Relaxed point defects in Ba4TaN4 (P-1)

Each is one defect in a periodic cell, named by the atoms that it adds and removes. Nearby atoms may have rearranged, and its site needn't be the most stable one. Unless it was free, the lattice is the bulk crystal's, which may come from another functional.

One interstitial N atom (Ba24N25Ta6, charge +1), loosely relaxed in r2SCAN:
55
Lattice="8.7035 6.1709 -0.4397 4.5027 -2.555 -9.45 -6.6512 4.6991 -9.5413" pbc="T T T"
Ba -0.345 3.375 -18.815
N -2.003 2.403 -16.695
Ba 4.073 7.387 -15.928
N 8.169 6.142 -15.578
N 1.541 6.391 -15.459
Ba 6.177 4.238 -15.25
Ba -0.626 4.596 -15.174
Ba 1.761 1.382 -15.105
N 4.96 6.092 -13.623
Ba 4.886 1.641 -13.532
Ba -1.811 1.897 -13.528
N 0.709 3.069 -13.249
Ba 8.988 4.906 -13.228
Ba 2.406 5.198 -13.144
N -0.01 3.999 -12.483
N 6.433 3.729 -12.032
Ta -0.823 5.775 -11.953
Ta 5.738 5.555 -11.904
Ta 3.628 -0.903 -11.591
N 7.276 6.753 -11.621
N 0.68 6.971 -11.567
Ba 3.296 8.29 -11.486
N 5.248 0.198 -11.336
Ba 1.149 1.705 -10.918
N 4.343 5.656 -10.504
N -2.197 5.755 -10.53
N 2.274 -0.874 -10.146
Ba 4.768 2.798 -9.896
Ba -1.935 3.104 -9.723
Ba 8.351 5.135 -9.53
Ba 1.852 5.607 -9.387
N 4.261 9.262 -9.237
N 8.866 2.324 -8.989
N 2.245 2.918 -8.644
Ba -1.242 6.913 -8.327
Ba 5.348 6.652 -8.189
N 1.343 8.12 -8.135
N 5.898 1.198 -7.992
Ba 3.184 0.061 -7.87
N -0.629 1.574 -7.832
Ta 2.885 9.308 -7.826
Ta 7.439 2.352 -7.609
N 6.756 4.177 -7.41
Ta 0.754 2.891 -7.347
N -0.022 4.694 -7.144
Ba 4.119 3.181 -6.272
Ba 8.156 6.532 -5.862
N 1.51 2.313 -5.63
Ba 7.039 3.72 -4.319
N 4.985 1.857 -3.971
N -1.698 2.365 -3.771
Ba 2.402 0.882 -3.476
N 8.428 5.981 -2.832
Ba 3.365 3.958 -1.856
Ba 6.908 5.055 -0.629

One interstitial N atom (Ba24N25Ta6, charge -1), relaxed in r2SCAN:
55
Lattice="8.7035 6.1709 -0.4397 4.5027 -2.555 -9.45 -6.6512 4.6991 -9.5413" pbc="T T T"
Ba -0.407 3.328 -18.866
Ba 3.175 4.388 -17.61
N -2.073 2.388 -16.811
Ba 4.055 7.505 -15.876
N 8.123 6.214 -15.551
N 1.511 6.383 -15.484
Ba 6.122 4.202 -15.308
Ba -0.529 4.536 -15.159
N 4.267 9.314 -14.149
N 4.915 5.947 -13.695
Ba -1.949 1.974 -13.503
Ba 8.969 4.864 -13.345
Ba 2.373 5.156 -13.187
N -0.291 4.071 -12.087
N 6.509 3.715 -12.04
Ta 5.695 5.491 -11.968
Ta -0.904 5.91 -11.879
Ba 3.391 8.389 -11.733
Ta 3.563 -0.965 -11.618
N 7.133 6.794 -11.617
N 0.674 7.058 -11.594
N 5.037 0.285 -11.262
Ba 1.117 1.761 -11.177
N 4.281 5.493 -10.593
N -2.293 5.976 -10.467
N 2.093 -0.892 -10.293
Ba 4.714 2.748 -9.979
Ba -1.86 3.179 -9.827
Ba 8.299 5.109 -9.658
Ba 1.77 5.577 -9.525
N 4.355 9.267 -9.155
N 8.743 2.324 -9.025
N 2.154 2.714 -8.927
Ba 5.326 6.575 -8.369
N 1.4 8.044 -8.172
Ba 3.154 0.023 -7.979
N 5.767 1.247 -7.879
N -0.75 1.532 -7.798
Ta 2.881 9.302 -7.835
Ta 7.378 2.37 -7.601
Ta 0.774 2.751 -7.518
N 6.811 4.218 -7.343
N 0.066 4.568 -7.343
Ba 4.114 3.1 -6.274
Ba -2.499 3.441 -6.163
Ba 8.381 6.347 -5.9
N 1.581 2.139 -5.841
Ba 7.03 3.709 -4.331
Ba 0.405 4.064 -4.194
N 4.993 1.847 -4.031
N -1.622 2.059 -3.957
Ba 2.423 0.825 -3.487
N 8.508 5.976 -2.557
Ba 3.331 3.932 -1.862
Ba 6.894 4.946 -0.609

One interstitial N atom (Ba24N25Ta6, charge -3), loosely relaxed in r2SCAN:
55
Lattice="8.7035 6.1709 -0.4397 4.5027 -2.555 -9.45 -6.6512 4.6991 -9.5413" pbc="T T T"
Ba -0.215 3.25 -18.661
N -2.239 2.225 -16.847
N 1.287 3.222 -16.542
Ba 4.11 7.419 -15.893
N 8.148 6.142 -15.555
N 1.537 6.623 -15.456
Ba 6.183 4.157 -15.259
Ba -0.385 4.529 -15.271
N 4.939 6.081 -13.683
Ba -1.682 1.93 -13.522
Ba 9.078 4.899 -13.348
Ba 2.393 5.146 -13.228
N 6.513 3.752 -12.101
N -0.285 4.037 -12.115
Ta 5.738 5.54 -11.98
Ta -0.881 5.895 -11.924
N 7.222 6.796 -11.653
N 0.705 7.028 -11.573
Ba 3.302 8.231 -11.515
N 5.257 0.153 -11.337
Ba 1.219 1.725 -11.087
N 4.337 5.558 -10.589
N -2.293 5.941 -10.576
N 2.255 -0.936 -10.234
Ba 4.754 2.767 -10.037
Ba -1.868 3.206 -9.821
Ba 8.384 5.165 -9.64
Ba 1.774 5.523 -9.482
N 4.28 9.109 -9.26
N 8.811 2.409 -9.019
N 2.26 2.717 -8.866
Ba 5.335 6.608 -8.317
Ba -1.359 6.899 -8.21
N 1.488 7.932 -8.159
Ba 3.267 0.003 -7.953
N 5.789 1.388 -7.89
N -0.698 1.593 -7.855
Ta 2.896 9.222 -7.844
Ta 7.409 2.485 -7.613
Ta 0.864 2.737 -7.472
N 6.792 4.328 -7.453
N 0.292 4.577 -7.233
Ba 4.168 3.123 -6.269
Ba -2.475 3.629 -6.188
Ba 8.258 6.405 -5.951
N 1.627 2.056 -5.798
Ba 7.06 3.764 -4.274
Ba 0.417 4.042 -4.154
N 4.957 1.929 -3.999
N -1.551 2.062 -3.842
Ba 2.452 0.842 -3.49
N 8.54 5.844 -2.744
Ta -0.802 1.513 -2.144
Ba 3.35 3.915 -1.835
Ba 6.926 4.968 -0.545

Ba in place of one Ta atom (Ba25N24Ta5, charge -1), relaxed in r2SCAN:
54
Lattice="8.7035 6.1709 -0.4397 4.5027 -2.555 -9.45 -6.6512 4.6991 -9.5413" pbc="T T T"
Ba -0.382 3.406 -18.733
N -1.961 2.337 -16.598
Ba 4.14 7.315 -15.81
N 8.298 6.074 -15.648
Ba -0.445 4.674 -15.134
N 1.717 6.523 -15.093
N 5.125 5.925 -13.758
Ba -1.591 1.81 -13.569
Ba 2.471 5.048 -13.135
N 6.647 3.651 -12.12
N -0.184 4.075 -12.035
Ta 5.831 5.429 -12.007
Ta -0.911 5.879 -11.823
Ta 3.707 -0.936 -11.658
N 7.251 6.742 -11.62
Ba 3.307 8.201 -11.497
N 5.319 0.162 -11.41
Ba 1.201 1.688 -11.268
N 0.547 7.105 -11.335
N 4.327 5.455 -10.714
N -2.363 5.847 -10.496
N 2.353 -0.825 -10.24
Ba 4.651 2.52 -10.072
Ba -1.869 3.099 -9.923
Ba 8.588 5.081 -9.905
Ba 1.808 5.432 -9.527
N 9.095 2.346 -9.34
N 4.274 9.272 -9.293
N 2.101 2.667 -8.953
Ba -1.237 7.032 -8.372
Ba 5.32 6.658 -8.342
N 1.426 8.037 -8.099
N 5.413 1.225 -7.82
Ta 2.94 9.265 -7.833
Ba 3.101 -0.017 -7.745
N -0.843 1.637 -7.735
Ba 7.333 2.892 -7.574
Ta 0.774 2.745 -7.498
N 0.212 4.598 -7.282
Ba 4.07 3.124 -6.238
Ba -2.423 3.535 -6.224
N 5.542 5.382 -6.033
Ba 8.193 6.432 -5.856
Ba 1.788 6.67 -5.909
N 1.566 2.128 -5.809
Ba 7.1 3.704 -4.161
Ba 0.442 4.104 -4.224
Ba 4.77 7.08 -4.232
N 4.989 1.877 -3.953
N -1.568 2.281 -3.882
Ba 2.431 0.826 -3.465
N 8.517 5.952 -2.874
Ba 3.502 3.922 -1.965
Ba 7.064 5.042 -0.573

Ba in place of one Ta atom (Ba25N24Ta5, charge -3), loosely relaxed in r2SCAN:
54
Lattice="8.7035 6.1709 -0.4397 4.5027 -2.555 -9.45 -6.6512 4.6991 -9.5413" pbc="T T T"
Ba -0.43 3.354 -18.792
N -1.964 2.338 -16.547
Ba 4.118 7.415 -15.736
N 8.29 6.053 -15.644
Ba 6.164 4.203 -15.29
Ba -0.619 4.579 -15.141
N 1.842 6.724 -14.755
N 5.076 6.087 -13.684
Ba -1.601 1.842 -13.534
Ba 9.074 4.832 -13.354
Ba 2.405 5.064 -13.074
N 6.438 3.687 -12.134
N -0.291 4.026 -12.118
Ta 5.771 5.505 -11.966
Ta -0.936 5.854 -11.86
Ta 3.654 -0.914 -11.705
N 7.329 6.681 -11.648
Ba 3.249 8.228 -11.594
N 5.232 0.226 -11.419
N 0.556 7.035 -11.357
Ba 1.191 1.746 -11.146
N 4.32 5.609 -10.632
N -2.384 5.826 -10.528
N 2.248 -0.788 -10.336
Ba 4.707 2.605 -9.965
Ba -1.956 3.082 -9.952
Ba 8.406 5.026 -9.689
N 9.134 2.43 -9.587
Ba 1.868 5.548 -9.469
N 4.21 9.319 -9.335
N 2.13 2.806 -8.948
Ba -1.17 6.953 -8.439
Ba 5.356 6.597 -8.309
N 1.402 8.07 -8.107
Ba 2.979 -0.075 -7.778
N -0.827 1.763 -7.802
Ta 2.926 9.268 -7.832
N 5.17 1.111 -7.749
Ba 7.494 2.307 -7.58
Ta 0.79 2.842 -7.503
N 6.586 4.642 -7.197
N 0.221 4.687 -7.243
Ba 4.146 3.168 -6.318
Ba -2.44 3.554 -6.205
Ba 8.234 6.408 -5.958
N 1.594 2.147 -5.854
Ba 6.974 3.776 -4.217
Ba 0.466 4.148 -4.218
N 4.96 1.872 -3.977
N -1.628 2.233 -3.952
Ba 2.401 0.881 -3.516
N 8.526 5.981 -2.868
Ba 3.455 3.954 -2.084
Ba 7.061 5.056 -0.629

Ba in place of one Ta atom (Ba25N24Ta5, charge -2, atomic moments summing to 0.3 μB), loosely relaxed in r2SCAN:
54
Lattice="8.7035 6.1709 -0.4397 4.5027 -2.555 -9.45 -6.6512 4.6991 -9.5413" pbc="T T T"
Ba -0.378 3.41 -18.7
N -1.956 2.334 -16.59
Ba 4.156 7.375 -15.794
N 8.327 6.055 -15.669
Ba -0.485 4.657 -15.178
N 1.749 6.536 -15.085
N 5.119 5.909 -13.746
Ba -1.566 1.805 -13.534
Ba 2.457 5.033 -13.15
N 6.634 3.636 -12.103
N -0.181 4.041 -12.074
Ta 5.817 5.418 -11.994
Ta -0.887 5.854 -11.854
Ta 3.715 -0.932 -11.661
N 7.238 6.722 -11.602
Ba 3.334 8.187 -11.536
N 5.344 0.141 -11.411
N 0.586 7.069 -11.378
Ba 1.18 1.688 -11.193
N 4.318 5.451 -10.696
N -2.345 5.829 -10.536
N 2.393 -0.82 -10.221
Ba 4.622 2.495 -10.058
Ba 8.614 4.959 -9.966
Ba -1.922 3.099 -9.948
Ba 1.83 5.475 -9.511
N 9.114 2.236 -9.432
N 4.243 9.274 -9.325
N 2.083 2.72 -8.924
Ba -1.226 7.015 -8.396
Ba 5.36 6.648 -8.311
N 1.423 8.047 -8.092
N 5.32 1.231 -7.788
Ta 2.944 9.261 -7.837
Ba 3.012 -0.029 -7.714
N -0.901 1.805 -7.7
Ba 7.398 2.805 -7.621
Ta 0.758 2.829 -7.463
N 0.261 4.691 -7.206
Ba 4.057 3.123 -6.246
Ba -2.429 3.621 -6.18
N 5.498 5.371 -5.986
Ba 8.217 6.465 -5.881
Ba 1.817 6.683 -5.885
N 1.537 2.156 -5.788
Ba 7.084 3.719 -4.217
Ba 0.454 4.132 -4.181
Ba 4.783 7.104 -4.229
N 4.991 1.859 -3.969
N -1.59 2.328 -3.853
Ba 2.448 0.782 -3.444
N 8.493 5.946 -2.909
Ba 3.515 3.867 -2.049
Ba 7.093 5.013 -0.593

Ba in place of one N atom (Ba25N23Ta6, charge +1, atomic moments summing to 0.7 μB), loosely relaxed in r2SCAN:
54
Lattice="8.7035 6.1709 -0.4397 4.5027 -2.555 -9.45 -6.6512 4.6991 -9.5413" pbc="T T T"
Ba -0.371 3.422 -18.774
Ta 7.436 6.839 -17.218
N -2.112 2.427 -16.745
Ba 3.984 7.411 -16.096
N 1.468 6.533 -15.476
N 8.2 6.458 -15.446
Ba 6.141 4.223 -15.344
Ba -0.553 4.622 -15.278
Ba 6.529 8.116 -14.038
N 4.952 6.085 -13.695
Ba 4.918 1.67 -13.539
Ba 1.089 2.274 -13.493
Ba 8.974 4.92 -13.368
Ba 2.525 5.288 -13.264
N 2.722 -0.037 -13.208
N 6.564 3.805 -11.966
Ta 5.737 5.578 -11.953
Ta -0.914 5.975 -11.854
N 7.168 6.867 -11.656
Ta 3.581 -0.867 -11.624
N 0.661 7.039 -11.491
N 5.245 0.152 -11.364
Ba 3.232 8.249 -11.333
N 4.32 5.684 -10.592
N -2.279 5.902 -10.495
Ba 1.106 1.497 -10.418
N 2.315 -0.874 -10.092
Ba 4.722 2.737 -10.031
Ba -1.927 3.08 -9.895
Ba 8.288 4.963 -9.673
Ba 1.842 5.484 -9.431
N 4.353 9.305 -9.149
N 8.856 2.332 -8.955
N 2.435 2.836 -8.535
Ba 5.354 6.504 -8.345
Ba -1.305 6.876 -8.197
N 1.463 8.13 -8.115
N -0.517 1.627 -7.954
N 5.821 1.239 -7.93
Ba 3.175 0.027 -7.748
Ta 7.38 2.409 -7.625
N 6.751 4.257 -7.481
Ta 0.919 2.854 -7.328
N 0.216 4.662 -7.241
Ba -2.299 3.418 -6.539
Ba 4.167 3.217 -6.247
Ba 8.204 6.479 -5.912
N 1.541 2.216 -5.591
Ba 7.075 3.761 -4.286
N 4.954 1.921 -3.913
Ba 2.352 0.848 -3.432
N 8.316 6.013 -2.932
Ba 3.373 3.927 -1.869
Ba 6.927 5.054 -0.623

Ba in place of one N atom (Ba25N23Ta6, charge +3), relaxed in r2SCAN:
54
Lattice="8.7035 6.1709 -0.4397 4.5027 -2.555 -9.45 -6.6512 4.6991 -9.5413" pbc="T T T"
Ba -0.342 3.321 -18.902
Ta 7.404 6.802 -17.248
N -2.003 2.459 -16.727
Ba 4.281 7.745 -16.222
N 8.15 6.243 -15.528
Ba 5.89 4.323 -15.2
Ba -0.731 4.425 -15.215
Ba 2.224 6.031 -14.158
N 4.752 6.273 -13.59
Ba 8.913 4.77 -13.465
Ba -1.82 1.859 -13.449
N 6.178 3.676 -12.271
N -0.365 4.031 -12.228
Ta 5.595 5.508 -11.957
Ta -0.797 5.907 -11.961
Ba 2.256 4.143 -11.68
N 7.188 6.608 -11.647
N 0.943 6.824 -11.631
Ba 3.35 8.258 -11.574
N 5.223 0.144 -11.422
Ba 1.041 1.287 -11.128
N -2.233 6.035 -10.603
N 4.348 5.521 -10.438
N 2.261 -0.98 -10.29
Ba 4.824 2.657 -10.032
Ba -1.832 3.206 -9.918
Ba 8.37 5.122 -9.597
N 2.123 2.821 -9.198
N 4.297 9.216 -9.186
Ba 1.933 5.912 -9.065
N 8.881 2.381 -9.025
Ba 5.448 6.643 -8.323
Ba -1.328 6.913 -8.295
Ba 3.246 0.152 -8.049
N 1.254 8.297 -8.047
N 5.925 1.228 -7.919
N -0.683 1.62 -7.925
Ta 7.413 2.465 -7.759
Ta 0.845 2.826 -7.662
N 0.148 4.629 -7.342
N 6.956 4.257 -7.212
Ba 4.182 3.181 -6.292
Ba -2.449 3.538 -6.143
N 1.712 2.129 -6.041
Ba 8.447 6.463 -6.025
Ba 0.466 4.06 -4.284
Ba 6.865 4.075 -4.298
N 5.127 1.922 -4.086
N -1.666 2.09 -3.965
Ba 2.534 0.903 -3.595
N 8.516 5.881 -2.835
Ta -0.849 1.533 -2.268
Ba 3.357 3.947 -1.899
Ba 6.934 4.996 -0.706

Ba in place of one N atom (Ba25N23Ta6, charge -1), loosely relaxed in r2SCAN:
54
Lattice="8.7035 6.1709 -0.4397 4.5027 -2.555 -9.45 -6.6512 4.6991 -9.5413" pbc="T T T"
Ba -0.343 3.39 -18.79
N -2.047 2.357 -16.71
Ba 3.897 7.32 -16.207
N 8.143 6.087 -15.674
N 1.398 6.533 -15.493
Ba -0.63 4.686 -15.191
Ba 6.42 8.019 -14.337
N 5.001 5.969 -13.724
Ba 4.749 1.654 -13.509
Ba 8.998 4.998 -13.35
Ba 2.546 5.343 -13.205
Ba 0.476 2.987 -12.734
Ta 5.843 5.64 -11.977
N 6.64 3.861 -11.914
N 7.333 6.94 -11.861
Ta -0.903 6.14 -11.816
Ta 3.697 -1.014 -11.625
N 0.753 7.148 -11.57
Ba 3.34 8.333 -11.497
N 5.252 0.167 -11.361
N 4.473 5.771 -10.57
Ba 1.417 1.373 -10.369
N -2.277 5.941 -10.44
N 2.391 -1.063 -10.122
Ba 4.765 2.881 -9.988
Ba -1.844 3.097 -9.829
Ba 8.291 4.97 -9.662
Ba 1.879 5.491 -9.486
N 4.319 9.278 -9.23
N 8.834 2.307 -8.959
N 2.435 2.918 -8.462
Ba 5.354 6.633 -8.242
Ba -1.319 6.816 -8.155
N 1.303 8.102 -8.191
N 5.798 1.177 -7.984
N -0.419 1.517 -7.982
Ta 2.863 9.272 -7.888
Ba 3.246 -0.079 -7.782
Ta 7.329 2.367 -7.668
N 6.666 4.207 -7.583
Ta 0.858 2.875 -7.318
N 0.042 4.645 -7.227
Ba 4.143 3.194 -6.247
Ba -2.575 3.597 -6.072
Ba 8.244 6.501 -5.947
Ba 1.675 6.699 -5.899
N 1.485 2.309 -5.558
Ba 7.086 3.795 -4.364
N 4.945 2.099 -3.885
N -1.652 2.229 -3.807
Ba 2.458 0.851 -3.475
N 8.575 5.919 -2.888
Ba 3.334 3.95 -1.902
Ba 6.879 4.898 -0.719

Ba in place of one N atom (Ba25N23Ta6, charge -3), loosely relaxed in r2SCAN:
54
Lattice="8.7035 6.1709 -0.4397 4.5027 -2.555 -9.45 -6.6512 4.6991 -9.5413" pbc="T T T"
Ba 3.083 4.376 -17.496
N -2.06 2.285 -17.082
Ba 4.182 7.439 -15.878
N 8.123 6.265 -15.509
N 1.601 6.488 -15.422
Ba 6.123 4.217 -15.268
Ba -0.44 4.736 -15.015
N 4.929 6.175 -13.657
Ba -1.693 2.044 -13.51
Ba 9.037 4.888 -13.312
Ba 2.437 5.139 -13.156
N 6.479 3.803 -12.115
N -0.149 4.104 -12.12
Ta 5.775 5.612 -12.004
Ta -0.785 5.937 -11.82
N 7.318 6.811 -11.74
Ta 3.626 -0.89 -11.582
N 0.816 7.061 -11.57
Ba 3.371 8.094 -11.525
N 5.216 0.268 -11.228
Ba 7.961 1.342 -11.125
Ba 1.318 1.765 -11.123
N 4.404 5.61 -10.581
N 2.103 -0.888 -10.325
N -2.055 5.968 -10.344
Ba 4.733 2.95 -10.087
Ba -4.571 5.104 -10.003
Ba -1.718 3.086 -9.915
Ba 8.251 5.117 -9.762
Ba 1.747 5.577 -9.396
N 4.431 8.989 -9.115
N 9.098 2.542 -8.848
N 2.192 2.83 -8.817
Ba 5.169 0.149 -8.426
Ba 5.351 6.549 -8.245
N 1.432 8.016 -8.12
N -0.689 1.538 -7.841
Ta 2.932 9.242 -7.847
Ba 2.24 -0.143 -7.58
Ta 7.652 2.616 -7.54
Ta 0.761 2.825 -7.463
N 6.919 4.373 -7.324
N 0.05 4.626 -7.248
Ba 4.084 3.187 -6.244
Ba -2.502 3.561 -6.118
N 1.521 2.164 -5.801
Ba 8.134 6.457 -5.838
Ba 7.062 3.791 -4.246
Ba 0.483 4.127 -4.131
N 5.026 1.988 -3.871
N -1.607 2.308 -3.833
Ba 2.51 0.937 -3.669
N 8.487 6.022 -2.795
Ba 7.008 5.063 -0.59

Ba in place of one N atom (Ba25N23Ta6, charge +2, atomic moments summing to 0.4 μB), relaxed in r2SCAN:
54
Lattice="8.7035 6.1709 -0.4397 4.5027 -2.555 -9.45 -6.6512 4.6991 -9.5413" pbc="T T T"
Ba -0.325 3.345 -18.867
Ta 7.398 6.82 -17.258
N -2.014 2.474 -16.733
Ba 4.231 7.738 -16.17
N 8.169 6.265 -15.546
Ba 5.904 4.334 -15.206
Ba -0.716 4.432 -15.232
Ba 2.278 5.877 -14.189
N 4.793 6.259 -13.612
Ba -1.791 1.866 -13.456
Ba 8.957 4.75 -13.491
N 6.249 3.687 -12.267
N -0.366 4.029 -12.238
Ta 5.614 5.509 -11.969
Ta -0.815 5.901 -11.956
Ba 2.225 4.144 -11.612
N 7.177 6.643 -11.632
N 0.903 6.841 -11.58
Ba 3.346 8.233 -11.612
N 5.227 0.148 -11.419
Ba 1.056 1.275 -11.099
N -2.263 6.005 -10.615
N 4.345 5.525 -10.47
N 2.264 -0.983 -10.308
Ba 4.831 2.656 -10.027
Ba -1.85 3.194 -9.935
Ba 8.353 5.086 -9.619
N 2.137 2.831 -9.168
N 4.272 9.222 -9.216
N 8.842 2.348 -9.019
Ba 1.96 5.938 -9.032
Ba 5.447 6.654 -8.352
Ba -1.299 6.907 -8.34
Ba 3.216 0.137 -8.038
N 1.256 8.304 -8.034
N 5.83 1.305 -7.86
N -0.67 1.624 -7.939
Ta 7.383 2.473 -7.735
Ta 0.846 2.836 -7.646
N 6.896 4.293 -7.339
N 0.149 4.64 -7.328
Ba 4.181 3.234 -6.287
Ba -2.453 3.576 -6.151
Ba 8.438 6.426 -6.053
N 1.7 2.148 -6.015
Ba 0.457 4.051 -4.274
Ba 6.904 4.02 -4.249
N 5.112 1.942 -4.065
N -1.641 2.081 -3.971
Ba 2.528 0.878 -3.593
N 8.543 5.876 -2.832
Ta -0.834 1.522 -2.273
Ba 3.39 3.941 -1.92
Ba 6.93 5.018 -0.685

Ta in place of one Ba atom (Ba23N24Ta7, charge +1, atomic moments summing to 0.9 μB), relaxed in r2SCAN:
54
Lattice="8.7035 6.1709 -0.4397 4.5027 -2.555 -9.45 -6.6512 4.6991 -9.5413" pbc="T T T"
Ba -0.354 3.304 -18.686
N -2.327 2.175 -16.819
Ba 4.082 7.39 -15.854
N 8.156 6.178 -15.591
Ta -0.177 5.259 -15.37
N 1.387 6.382 -15.39
Ba 6.154 4.166 -15.313
N -1.398 5.777 -13.937
Ba -1.54 2.12 -13.671
N 4.931 6.06 -13.725
Ba 9.019 4.891 -13.34
Ba 2.452 5.073 -13.135
N 6.467 3.742 -12.132
Ta 5.79 5.572 -12.035
Ta -0.819 5.743 -11.963
N 7.361 6.758 -11.791
Ta 3.673 -0.939 -11.57
N 0.073 4.095 -11.568
N 0.515 7.115 -11.593
Ba 3.29 8.24 -11.417
N 5.272 0.195 -11.263
Ba 7.845 1.45 -11.251
Ba 1.32 1.699 -11.019
N -2.372 5.888 -10.778
N 4.41 5.639 -10.609
N 2.331 -0.906 -10.124
Ba 4.809 2.802 -9.947
Ba -1.862 3.026 -9.917
Ba 8.398 5.253 -9.631
Ba 1.801 5.419 -9.569
N 4.3 9.311 -9.201
N 8.869 2.375 -8.955
N 2.316 2.79 -8.684
Ba -1.194 6.85 -8.459
Ba 5.282 6.625 -8.291
N 1.472 7.878 -8.271
N -0.698 1.607 -7.865
Ta 2.842 9.214 -7.864
Ba 3.197 -0.049 -7.735
Ta 7.452 2.536 -7.67
N 5.827 1.161 -7.536
N 6.777 4.306 -7.494
Ta 0.793 2.825 -7.427
N 0.06 4.641 -7.254
Ba 4.07 3.104 -6.259
Ba -2.576 3.746 -6.119
Ba 8.138 6.55 -5.931
N 1.524 2.192 -5.719
Ba 7.136 3.833 -4.233
Ba 0.412 4.12 -4.093
N -1.648 2.312 -3.764
Ba 2.396 0.776 -3.444
N 8.498 5.95 -2.826
Ba 6.932 5.082 -0.569

Ta in place of one Ba atom (Ba23N24Ta7, charge +3), loosely relaxed in r2SCAN:
54
Lattice="8.7035 6.1709 -0.4397 4.5027 -2.555 -9.45 -6.6512 4.6991 -9.5413" pbc="T T T"
Ta -0.124 3.369 -18.75
Ta 7.589 7.169 -17.426
N -1.519 2.916 -17.126
Ba 4.067 7.473 -15.88
N 8.276 6.57 -15.687
Ba 6.348 4.508 -15.499
N 1.535 6.681 -15.365
Ba -0.358 4.485 -15.187
N 5.003 6.069 -13.719
Ba -1.75 1.955 -13.413
Ba 9.054 4.819 -13.155
Ba 2.41 5.287 -13.144
N 6.476 3.682 -12.042
Ta 5.748 5.503 -11.997
N -0.221 4.136 -11.753
Ta -1.141 5.845 -11.728
N 7.288 6.697 -11.699
Ba 3.16 8.473 -11.417
N 0.229 7.158 -11.317
Ba 1.266 1.744 -11.212
Ba 7.834 1.374 -11.014
N 10.804 5.164 -10.803
N 5.38 -0.553 -10.567
N 4.294 5.586 -10.637
N -2.778 5.874 -10.423
Ba 4.749 2.879 -9.93
Ba -1.889 3.05 -9.825
Ba 8.325 5.184 -9.554
Ba 1.68 5.443 -9.577
N -4.346 3.734 -9.033
N 2.217 2.632 -8.863
N 9.077 2.584 -8.712
N 6.999 0.379 -8.284
Ba 5.276 6.426 -8.294
N 1.648 8.461 -8.323
Ba -1.353 6.829 -8.159
Ba 3.171 -0.036 -8.112
N 6.28 3.715 -7.854
N -0.818 1.551 -7.761
Ta 7.542 2.222 -7.64
Ta 0.767 2.727 -7.503
N 0.18 4.592 -7.34
Ba 4.006 3.08 -6.197
Ba -2.347 3.508 -5.972
N 1.509 2.174 -5.793
Ba 8.25 6.437 -5.826
Ba 6.767 3.662 -4.253
Ba 0.542 4.3 -4.31
N 4.893 1.605 -3.968
N -1.278 2.399 -3.674
Ba 2.347 0.87 -3.527
N 8.144 5.747 -3.02
Ta -0.834 1.409 -2.067
Ba 6.809 4.944 -0.632

Ta in place of one Ba atom (Ba23N24Ta7, charge -1), loosely relaxed in r2SCAN:
54
Lattice="8.7035 6.1709 -0.4397 4.5027 -2.555 -9.45 -6.6512 4.6991 -9.5413" pbc="T T T"
Ba -0.364 3.302 -18.695
N 6.353 8.318 -17.297
Ba 4.035 7.407 -15.836
N 8.145 6.196 -15.584
N 1.418 6.299 -15.459
Ta -0.233 5.299 -15.411
Ba 6.11 4.16 -15.293
N -1.382 5.784 -13.891
Ba -1.544 2.147 -13.707
N 4.922 6.118 -13.699
Ba 9.017 4.911 -13.352
Ba 2.444 5.091 -13.193
N 6.481 3.788 -12.15
Ta 5.79 5.611 -12.023
Ta -0.829 5.763 -11.916
N 7.36 6.8 -11.789
Ta 3.678 -0.959 -11.581
N 0.063 4.123 -11.501
N 0.475 7.152 -11.524
Ba 3.263 8.248 -11.427
N 5.25 0.201 -11.259
Ba 7.86 1.475 -11.263
Ba 1.332 1.706 -11.059
N -2.402 5.901 -10.746
N 4.442 5.659 -10.567
N 2.306 -0.912 -10.161
Ba 4.803 2.783 -9.979
Ba -1.87 3.021 -9.901
Ba 8.394 5.255 -9.639
Ba 1.808 5.388 -9.563
N 4.295 9.297 -9.205
N 8.886 2.404 -8.985
N 2.279 2.744 -8.714
Ba -1.217 6.863 -8.398
N 1.472 7.851 -8.261
Ba 5.298 6.625 -8.242
Ta 2.833 9.199 -7.869
N -0.734 1.6 -7.833
Ba 3.206 -0.044 -7.75
Ta 7.454 2.555 -7.704
N 5.743 1.205 -7.574
Ta 0.791 2.786 -7.426
N 6.868 4.352 -7.43
N 0.094 4.616 -7.254
Ba 4.084 3.116 -6.284
Ba -2.541 3.732 -6.11
Ba 8.197 6.489 -5.905
N 1.562 2.14 -5.743
Ba 7.17 3.754 -4.254
Ba 0.431 4.11 -4.108
N -1.618 2.233 -3.806
Ba 2.428 0.805 -3.452
N 8.533 5.933 -2.776
Ba 6.931 5.071 -0.563
